Relaxed surfaces of LiCu2TaSe4 (P-42m)

Miller indices refer to the conventional cell with roughly a = 5.7 Å, c = 6.0 Å. A slab's termination, or an adsorbate's site, needn't be the most stable one. Unless it was free, the lattice is the bulk crystal's, which may come from another functional.

A (001) slab (12 Cu, 6 Li, 24 Se and 6 Ta atoms), relaxed in r2SCAN:
48
Lattice="7.9989 0 0 0 7.9989 0 0 0 33.686" pbc="T T F"
Li 0 0 7.707
Se 1.966 0 9.214
Se 6.033 0 9.214
Se 1.993 3.999 9.151
Se 6.006 3.999 9.151
Ta 3.999 3.999 10.499
Cu 1.958 2.048 10.598
Cu 6.041 2.048 10.598
Cu 1.958 5.95 10.598
Cu 6.041 5.95 10.598
Ta 0 0 10.66
Se 0 1.985 12.047
Se 3.999 2.037 11.952
Se 0 6.014 12.047
Se 3.999 5.962 11.952
Li 3.999 3.999 13.666
Li 0 0 13.761
Se 1.974 0 15.447
Se 6.025 0 15.447
Se 2.018 3.999 15.418
Se 5.981 3.999 15.418
Cu 1.99 2.009 16.843
Cu 6.009 2.009 16.843
Ta 3.999 3.999 16.822
Cu 1.99 5.99 16.843
Cu 6.009 5.99 16.843
Ta 0 0 16.864
Se 3.999 2.025 18.239
Se 3.999 5.974 18.239
Se 0 1.981 18.268
Se 0 6.018 18.268
Li 3.999 3.999 19.925
Li 0 0 20.02
Se 2.014 3.999 21.639
Se 5.984 3.999 21.639
Se 1.963 0 21.734
Se 6.036 0 21.734
Ta 3.999 3.999 23.026
Cu 1.951 2.041 23.088
Cu 6.048 2.041 23.088
Cu 1.951 5.957 23.088
Cu 6.048 5.957 23.088
Ta 0 0 23.187
Se 0 2.006 24.535
Se 3.999 2.033 24.472
Se 0 5.993 24.535
Se 3.999 5.966 24.472
Li 3.999 3.999 25.979

A (001) slab (6 Cu, 3 Li, 12 Se and 3 Ta atoms), relaxed in r2SCAN with the first 11 atoms held:
24
Lattice="5.6561 0 0 0 5.6561 0 0 0 31.9663" pbc="T T F"
Li 0 0 11.992
Se 1.398 1.398 13.712
Se 4.258 4.258 13.712
Ta 0 0 15.123
Cu 2.828 0 15.123
Cu 0 2.828 15.123
Se 4.258 1.398 16.535
Se 1.398 4.258 16.535
Li 0 0 18.254
Se 1.398 1.398 19.974
Se 4.258 4.258 19.974
Se 1.397 1.397 7.541
Se 4.259 4.259 7.541
Ta 0 0 8.908
Cu 2.828 0 8.923
Cu 0 2.828 8.923
Se 4.261 1.395 10.348
Se 1.395 4.261 10.348
Ta 0 0 21.367
Cu 2.828 0 21.389
Cu 0 2.828 21.389
Se 4.257 1.399 22.837
Se 1.399 4.257 22.837
Li 0 0 24.31

A (102) slab (8 Cu, 4 Li, 16 Se and 4 Ta atoms), relaxed in r2SCAN with the first 15 atoms held:
32
Lattice="5.6561 0 0 0 12.9297 0 0 0 27.769" pbc="T T F"
Cu 0 11.972 11.559
Se 4.258 0.977 12.101
Se 1.398 7.591 12.371
Li 0 3.033 12.929
Ta 0 9.498 12.929
Cu 2.828 9.498 12.929
Se 1.398 11.404 13.486
Se 4.258 5.089 13.756
Cu 0 7.023 14.298
Se 4.258 8.958 14.84
Se 1.398 2.642 15.11
Ta 0 4.549 15.668
Cu 2.828 4.549 15.668
Li 0 11.014 15.668
Se 1.398 6.456 16.226
Se 4.153 1.798 8.273
Li 3.872 12.185 9.179
Se 1.334 12.488 9.629
Ta 5.618 1.522 10.135
Cu 2.773 1.525 10.244
Se 1.32 3.419 10.671
Se 4.249 9.991 11.012
Li 3.891 6.974 12.12
Se 4.233 0.11 16.464
Cu 5.639 2.049 17.015
Se 4.263 3.992 17.538
Se 1.368 10.539 17.78
Cu 2.79 12.472 18.364
Ta 5.621 12.52 18.397
Se 1.374 1.447 18.929
Cu 5.469 10.171 19.467
Se 4.179 11.895 20.293
